Relaxed surfaces of YDy3N4 (P63/mmc)

Miller indices refer to the conventional cell with roughly a = 8.0 Å, c = 4.9 Å. A slab's termination, or an adsorbate's site, needn't be the most stable one. Unless it was free, the lattice is the bulk crystal's, which may come from another functional.

A (0001) slab (18 Dy, 24 N and 6 Y atoms), relaxed in r2SCAN:
48
Lattice="8.024 0 0 -4.012 6.949 0 0 0 27.5938" pbc="T T F"
Dy 0 2.315 7.728
Y 4.012 2.316 7.72
Dy -2.007 5.792 7.728
Dy 2.007 5.792 7.728
N 2.006 1.158 7.798
N 6.018 1.158 7.798
N 0 4.633 7.798
N 4.012 4.632 7.798
Dy 2.007 1.159 10.117
Dy 6.017 1.159 10.117
N 0 2.312 10.079
N 4.012 2.316 10.095
Y 0 4.633 10.117
Dy 4.012 4.632 10.117
N -2.009 5.793 10.079
N 2.009 5.793 10.079
N 2.003 1.156 12.593
N 6.021 1.156 12.593
Dy 0 2.315 12.573
Y 4.012 2.316 12.573
N 0 4.633 12.585
N 4.012 4.636 12.593
Dy -2.007 5.792 12.573
Dy 2.007 5.792 12.573
Dy 2.005 1.157 15.021
Dy 6.019 1.157 15.021
N 0 2.313 15.001
N 4.012 2.316 15.009
Y 0 4.633 15.021
Dy 4.012 4.634 15.021
N -2.009 5.793 15.001
N 2.009 5.793 15.001
N 2.003 1.156 17.515
N 6.021 1.156 17.515
Dy 0 2.317 17.476
Y 4.012 2.316 17.477
N 0 4.633 17.499
N 4.012 4.637 17.515
Dy -2.005 5.79 17.476
Dy 2.005 5.79 17.476
N 0 2.317 19.796
N 4.012 2.316 19.796
N -2.006 5.791 19.796
N 2.006 5.791 19.796
Dy 2.005 1.157 19.866
Dy 6.019 1.157 19.866
Y 0 4.633 19.874
Dy 4.012 4.634 19.866
